Relaxed structures from a DFT study of BH3 adsorbed on amorphous SiO2 with 4.1 OH per nm²

They can include metastable forms and reference structures, such as a clean host or a free molecule. Learned potentials proposed many of the starting structures, and made any amorphous part.

A slab (BH15O60Si29), relaxed in r2SCAN+rVV10 with the first 34 atoms held:
105
Lattice="12.0481 0 0 -0.1842 12.0409 0 0 0 28" pbc="T T F"
H 6.495 8.504 5
H 1.397 2.37 5.221
H 5.891 4.253 5.189
H 11.44 11.547 5.236
O 0.269 11.591 5.618
O 0.771 2.226 5.933
O 8.161 3.645 6.092
H 10.633 4.226 6.212
Si 6.606 3.958 6.436
Si 6.571 8.685 6.449
Si 0.771 0.764 6.654
O 7.192 10.182 6.744
H 2.94 4.14 6.884
Si 9.444 3.98 7.027
O 5.941 2.668 7.147
O 7.549 7.546 7.092
O 5.076 8.57 7.086
O 2.237 0.405 7.21
O 6.488 5.182 7.481
O 9.145 0.083 7.704
O 11.695 0.874 7.784
O 9.067 5.368 7.81
O 3.884 10.753 7.875
O 9.703 2.679 7.951
Si 7.654 6.183 7.968
Si 7.948 10.878 8
Si 3.326 0.06 8.346
Si 10.2 1.178 8.301
Si 4.285 9.267 8.312
O 8.806 9.659 8.647
O 2.967 8.441 8.835
O 6.863 11.426 9.101
O 5.329 9.28 9.562
O 2.308 11.819 9.685
Si 3.004 4.296 8.331
O 2.996 5.892 8.467
O 4.473 1.166 8.663
Si 5.361 2.522 8.665
O 4.376 3.75 8.985
O 1.8 3.589 9.158
O 7.318 6.419 9.534
Si 2.846 7.023 9.579
O 6.531 2.657 9.797
O 10.351 1.091 9.902
Si 9.202 9.474 10.214
O 1.41 6.79 10.3
O 10.696 9.978 10.489
O 11.734 3.264 10.572
O 4.134 7.032 10.579
Si 1.302 3.305 10.677
O 8.997 7.961 10.714
Si 7.112 11.491 10.706
O 9.059 3.178 10.797
Si 10.463 2.342 10.933
Si 4.96 8.404 10.913
O 7.954 0.877 11
Si 7.614 2.447 10.985
Si 7.651 7.086 10.961
Si 2.018 0.28 11.142
O 8.196 10.375 11.103
O 1.959 1.912 11.221
O 0.346 11.771 11.355
O 6.408 8.003 11.489
O 1.701 4.566 11.65
Si 1.188 6.113 11.763
Si 11.462 10.544 11.794
O 5.887 11.337 11.755
O 3.975 9.265 11.853
O 7.928 6.045 12.162
O 0.279 9.282 12.315
O 2.772 11.626 12.269
O 10.739 1.782 12.414
O 11.725 6.129 12.374
O 7.121 2.754 12.507
O 1.983 7.149 12.743
O 10.431 11.177 12.889
Si 3.371 10.281 12.962
Si 1.192 8.445 13.368
Si 5.951 11.283 13.408
Si 10.322 0.636 13.48
O 8.726 0.842 13.691
Si 8.236 6.472 13.712
O 9.701 7.184 13.734
H 8.028 10.485 13.684
Si 7.423 1.792 13.794
Si 11.198 6.619 13.853
O 2.291 9.497 13.887
O 7.117 10.268 13.911
O 4.567 10.688 13.949
O 6.219 0.749 13.984
H 7.039 8.351 14.16
O 7.111 7.404 14.359
O 0.152 7.776 14.422
O 8.347 5.104 14.603
O 11.117 0.785 14.865
H 7.675 3.774 14.862
O 11.085 5.365 14.885
H 9.221 4.968 15.013
O 7.531 2.797 15.085
H 11.856 4.924 15.247
H 10.669 1.332 15.529
H 9.63 2.789 15.965
B 8.521 2.438 16.353
H 8.418 1.248 16.5
H 8.115 3.11 17.257

A slab (BH15O60Si29), relaxed in r2SCAN+rVV10 with the first 34 atoms held:
105
Lattice="12.0481 0 0 -0.1842 12.0409 0 0 0 28" pbc="T T F"
H 6.495 8.504 5
H 1.397 2.37 5.221
H 5.891 4.253 5.189
H 11.44 11.547 5.236
O 0.269 11.591 5.618
O 0.771 2.226 5.933
O 8.161 3.645 6.092
H 10.633 4.226 6.212
Si 6.606 3.958 6.436
Si 6.571 8.685 6.449
Si 0.771 0.764 6.654
O 7.192 10.182 6.744
H 2.94 4.14 6.884
Si 9.444 3.98 7.027
O 5.941 2.668 7.147
O 7.549 7.546 7.092
O 5.076 8.57 7.086
O 2.237 0.405 7.21
O 6.488 5.182 7.481
O 9.145 0.083 7.704
O 11.695 0.874 7.784
O 9.067 5.368 7.81
O 3.884 10.753 7.875
O 9.703 2.679 7.951
Si 7.654 6.183 7.968
Si 7.948 10.878 8
Si 3.326 0.06 8.346
Si 10.2 1.178 8.301
Si 4.285 9.267 8.312
O 8.806 9.659 8.647
O 2.967 8.441 8.835
O 6.863 11.426 9.101
O 5.329 9.28 9.562
O 2.308 11.819 9.685
Si 3.008 4.296 8.331
O 2.995 5.891 8.476
O 4.473 1.166 8.664
Si 5.361 2.521 8.665
O 4.384 3.754 8.985
O 1.81 3.571 9.148
O 7.333 6.415 9.54
Si 2.835 7.025 9.586
O 6.534 2.65 9.799
O 10.354 1.086 9.9
Si 9.197 9.479 10.215
O 1.397 6.792 10.299
O 10.694 9.979 10.469
O 11.749 3.257 10.562
O 4.122 7.041 10.589
Si 1.317 3.302 10.672
O 9.001 7.969 10.732
Si 7.111 11.5 10.708
O 9.074 3.189 10.752
Si 10.472 2.347 10.916
Si 4.956 8.408 10.916
O 7.972 0.88 11.008
Si 7.639 2.453 10.965
Si 7.655 7.093 10.965
Si 2.01 0.28 11.138
O 8.182 10.373 11.1
O 1.972 1.911 11.223
O 0.327 11.791 11.328
O 6.405 8.003 11.48
O 1.718 4.565 11.63
Si 1.168 6.1 11.76
Si 11.469 10.543 11.767
O 5.875 11.388 11.755
O 3.998 9.275 11.878
O 7.926 6.073 12.189
O 0.302 9.3 12.29
O 2.737 11.607 12.272
O 10.71 1.799 12.409
O 11.703 6.098 12.356
O 7.2 2.778 12.502
O 1.957 7.138 12.744
O 10.429 11.167 12.857
Si 3.351 10.275 12.976
Si 1.155 8.428 13.367
Si 5.919 11.372 13.407
Si 10.367 0.622 13.461
O 8.77 0.807 13.747
Si 8.129 6.519 13.746
Si 7.507 1.82 13.786
Si 11.287 6.423 13.927
O 2.28 9.467 13.892
O 7.128 10.415 13.934
O 4.543 10.758 13.946
H 8.003 10.821 13.917
O 6.245 0.84 13.983
O 9.706 6.706 13.992
H 7.295 8.699 14.041
O 7.273 7.754 14.274
O 0.073 7.767 14.377
O 7.509 5.297 14.673
O 11.243 0.711 14.802
H 7.592 3.846 14.82
O 11.715 5.22 14.902
O 7.749 2.858 15.038
H 11.072 4.541 15.146
H 9.987 3.146 15.307
H 10.945 1.363 15.449
H 7.075 5.641 15.461
B 9.039 2.858 16.032
H 9.124 1.745 16.483
H 8.8 3.712 16.841

A slab (BH15O60Si29), relaxed in r2SCAN+rVV10 with the first 34 atoms held:
105
Lattice="12.0481 0 0 -0.1842 12.0409 0 0 0 28" pbc="T T F"
H 6.495 8.504 5
H 1.397 2.37 5.221
H 5.891 4.253 5.189
H 11.44 11.547 5.236
O 0.269 11.591 5.618
O 0.771 2.226 5.933
O 8.161 3.645 6.092
H 10.633 4.226 6.212
Si 6.606 3.958 6.436
Si 6.571 8.685 6.449
Si 0.771 0.764 6.654
O 7.192 10.182 6.744
H 2.94 4.14 6.884
Si 9.444 3.98 7.027
O 5.941 2.668 7.147
O 7.549 7.546 7.092
O 5.076 8.57 7.086
O 2.237 0.405 7.21
O 6.488 5.182 7.481
O 9.145 0.083 7.704
O 11.695 0.874 7.784
O 9.067 5.368 7.81
O 3.884 10.753 7.875
O 9.703 2.679 7.951
Si 7.654 6.183 7.968
Si 7.948 10.878 8
Si 3.326 0.06 8.346
Si 10.2 1.178 8.301
Si 4.285 9.267 8.312
O 8.806 9.659 8.647
O 2.967 8.441 8.835
O 6.863 11.426 9.101
O 5.329 9.28 9.562
O 2.308 11.819 9.685
Si 3.004 4.296 8.331
O 2.998 5.892 8.466
O 4.473 1.166 8.663
Si 5.36 2.522 8.665
O 4.376 3.75 8.985
O 1.8 3.59 9.158
O 7.318 6.419 9.535
Si 2.847 7.023 9.578
O 6.532 2.657 9.796
O 10.351 1.091 9.902
Si 9.202 9.474 10.215
O 1.409 6.789 10.298
O 10.695 9.979 10.49
O 11.734 3.265 10.571
O 4.134 7.032 10.579
Si 1.302 3.305 10.676
O 8.997 7.962 10.714
Si 7.112 11.492 10.706
O 9.058 3.179 10.797
Si 10.463 2.342 10.933
Si 4.96 8.404 10.913
O 7.954 0.877 11
Si 7.614 2.448 10.984
Si 7.651 7.087 10.961
Si 2.018 0.28 11.142
O 8.195 10.375 11.103
O 1.959 1.912 11.221
O 0.345 11.771 11.355
O 6.407 8.003 11.489
O 1.701 4.566 11.65
Si 1.187 6.113 11.762
Si 11.461 10.545 11.795
O 5.886 11.338 11.755
O 3.975 9.265 11.853
O 7.928 6.047 12.163
O 0.278 9.283 12.318
O 2.771 11.625 12.27
O 10.738 1.784 12.414
O 11.725 6.13 12.371
O 7.119 2.755 12.505
O 1.982 7.15 12.741
O 10.431 11.179 12.89
Si 3.371 10.28 12.962
Si 1.191 8.445 13.368
Si 5.95 11.285 13.408
Si 10.32 0.638 13.48
O 8.724 0.844 13.689
Si 8.235 6.475 13.714
O 9.702 7.184 13.737
H 8.027 10.488 13.683
Si 7.421 1.794 13.793
Si 11.198 6.616 13.851
O 2.291 9.496 13.887
O 7.117 10.271 13.911
O 4.566 10.688 13.948
O 6.217 0.75 13.984
H 7.041 8.355 14.16
O 7.111 7.409 14.359
O 0.151 7.773 14.421
O 8.342 5.107 14.605
O 11.113 0.788 14.866
H 7.672 3.777 14.858
O 11.083 5.359 14.879
H 9.218 4.967 15.011
O 7.529 2.8 15.082
H 11.849 4.891 15.216
H 10.663 1.334 15.529
H 9.629 2.799 15.959
B 8.522 2.445 16.347
H 8.423 1.254 16.493
H 8.116 3.113 17.254

A slab (BH15O60Si29), relaxed in r2SCAN+rVV10 with the first 34 atoms held:
105
Lattice="12.0481 0 0 -0.1842 12.0409 0 0 0 28" pbc="T T F"
H 6.495 8.504 5
H 1.397 2.37 5.221
H 5.891 4.253 5.189
H 11.44 11.547 5.236
O 0.269 11.591 5.618
O 0.771 2.226 5.933
O 8.161 3.645 6.092
H 10.633 4.226 6.212
Si 6.606 3.958 6.436
Si 6.571 8.685 6.449
Si 0.771 0.764 6.654
O 7.192 10.182 6.744
H 2.94 4.14 6.884
Si 9.444 3.98 7.027
O 5.941 2.668 7.147
O 7.549 7.546 7.092
O 5.076 8.57 7.086
O 2.237 0.405 7.21
O 6.488 5.182 7.481
O 9.145 0.083 7.704
O 11.695 0.874 7.784
O 9.067 5.368 7.81
O 3.884 10.753 7.875
O 9.703 2.679 7.951
Si 7.654 6.183 7.968
Si 7.948 10.878 8
Si 3.326 0.06 8.346
Si 10.2 1.178 8.301
Si 4.285 9.267 8.312
O 8.806 9.659 8.647
O 2.967 8.441 8.835
O 6.863 11.426 9.101
O 5.329 9.28 9.562
O 2.308 11.819 9.685
Si 3.007 4.299 8.332
O 2.996 5.894 8.475
O 4.472 1.166 8.663
Si 5.359 2.522 8.663
O 4.382 3.754 8.985
O 1.808 3.582 9.154
O 7.329 6.405 9.542
Si 2.836 7.026 9.587
O 6.534 2.65 9.794
O 10.355 1.088 9.9
Si 9.2 9.473 10.215
O 1.399 6.791 10.303
O 10.697 9.969 10.48
O 11.743 3.265 10.561
O 4.123 7.041 10.589
Si 1.311 3.309 10.676
O 8.995 7.961 10.722
Si 7.115 11.498 10.705
O 9.071 3.189 10.758
Si 10.471 2.349 10.918
Si 4.955 8.409 10.915
O 7.972 0.879 11.005
Si 7.635 2.451 10.963
Si 7.649 7.087 10.966
Si 2.012 0.283 11.139
O 8.189 10.373 11.101
O 1.963 1.914 11.221
O 0.335 11.782 11.339
O 6.406 8.007 11.477
O 1.705 4.57 11.643
Si 1.173 6.112 11.772
Si 11.471 10.538 11.779
O 5.883 11.379 11.752
O 3.995 9.281 11.868
O 7.912 6.078 12.204
O 0.302 9.296 12.307
O 2.755 11.623 12.271
O 10.719 1.8 12.408
O 11.712 6.128 12.378
O 7.179 2.773 12.496
O 1.978 7.151 12.74
O 10.426 11.17 12.862
Si 3.365 10.287 12.971
Si 1.186 8.44 13.375
Si 5.934 11.35 13.403
Si 10.361 0.627 13.463
O 8.766 0.823 13.735
Si 8.178 6.597 13.731
Si 7.487 1.809 13.776
O 9.714 7.089 13.822
H 8.034 10.682 13.769
Si 11.232 6.55 13.905
O 2.297 9.488 13.894
O 7.132 10.375 13.92
O 4.559 10.743 13.947
O 6.241 0.816 13.979
H 7.169 8.641 14.096
O 7.165 7.688 14.298
O 0.135 7.783 14.415
O 7.959 5.289 14.706
O 11.228 0.725 14.808
H 7.64 3.831 14.762
O 11.415 5.341 14.946
O 7.682 2.854 15.031
H 10.779 4.623 15.054
H 9.906 3.075 15.448
H 10.936 1.383 15.451
H 8.056 5.476 15.649
B 8.906 2.799 16.105
H 8.929 1.682 16.545
H 8.638 3.655 16.909

A slab (BH15O60Si29), relaxed in r2SCAN+rVV10 with the first 34 atoms held:
105
Lattice="12.0481 0 0 -0.1842 12.0409 0 0 0 28" pbc="T T F"
H 6.495 8.504 5
H 1.397 2.37 5.221
H 5.891 4.253 5.189
H 11.44 11.547 5.236
O 0.269 11.591 5.618
O 0.771 2.226 5.933
O 8.161 3.645 6.092
H 10.633 4.226 6.212
Si 6.606 3.958 6.436
Si 6.571 8.685 6.449
Si 0.771 0.764 6.654
O 7.192 10.182 6.744
H 2.94 4.14 6.884
Si 9.444 3.98 7.027
O 5.941 2.668 7.147
O 7.549 7.546 7.092
O 5.076 8.57 7.086
O 2.237 0.405 7.21
O 6.488 5.182 7.481
O 9.145 0.083 7.704
O 11.695 0.874 7.784
O 9.067 5.368 7.81
O 3.884 10.753 7.875
O 9.703 2.679 7.951
Si 7.654 6.183 7.968
Si 7.948 10.878 8
Si 3.326 0.06 8.346
Si 10.2 1.178 8.301
Si 4.285 9.267 8.312
O 8.806 9.659 8.647
O 2.967 8.441 8.835
O 6.863 11.426 9.101
O 5.329 9.28 9.562
O 2.308 11.819 9.685
Si 2.962 4.277 8.341
O 2.98 5.876 8.473
Si 5.335 2.522 8.636
O 4.469 1.158 8.656
O 4.333 3.726 8.993
O 1.751 3.561 9.168
O 7.357 6.432 9.545
O 6.582 2.669 9.644
Si 2.873 7.016 9.584
O 10.299 1.082 9.909
Si 9.302 9.521 10.19
O 1.485 6.742 10.37
O 10.874 9.828 10.355
O 4.181 7.036 10.559
Si 1.28 3.239 10.695
O 11.71 3.177 10.68
O 9.012 8.035 10.733
Si 7.197 11.56 10.707
O 9.027 3.23 10.773
Si 7.541 2.57 10.928
Si 4.992 8.409 10.903
Si 10.372 2.315 10.967
Si 7.706 7.117 10.957
O 8.42 10.566 11.045
O 7.851 0.998 11.123
Si 2.017 0.221 11.162
O 1.93 1.847 11.237
O 0.361 11.662 11.444
O 6.437 8.007 11.497
O 1.742 4.47 11.669
Si 11.723 10.22 11.673
O 5.99 11.262 11.744
Si 1.298 6.027 11.818
O 4.07 9.253 11.904
O 0.811 9.097 11.963
O 6.811 3.143 12.241
O 8.007 6.121 12.194
O 2.833 11.614 12.265
O 11.831 6.099 12.409
O 10.454 1.725 12.464
O 2.172 6.971 12.835
O 10.689 10.239 12.929
Si 3.509 10.321 12.984
Si 1.455 8.376 13.283
Si 6.055 11.543 13.376
H 6.614 7.991 13.489
O 6.166 1.069 13.718
Si 6.896 2.507 13.745
Si 8.345 6.653 13.704
O 9.848 7.227 13.758
Si 11.348 6.659 13.878
O 2.473 9.462 13.906
O 4.709 10.824 13.928
Si 9.967 1.771 14.003
O 7.401 10.967 14.043
O 8.47 2.333 14.118
O 7.351 7.88 14.102
H 7.597 10.021 14.064
O 0.252 7.931 14.282
B 10.895 10.413 14.261
H 10.111 0.443 14.608
H -0.11 10.875 14.646
O 8.178 5.408 14.74
O 10.931 2.829 14.83
O 6.15 3.435 14.819
H 11.306 4.575 14.811
H 6.631 4.252 15.014
O 11.415 5.522 15.016
H 10.03 10.098 15.021
H 11.638 2.433 15.346
H 8.955 5.167 15.256
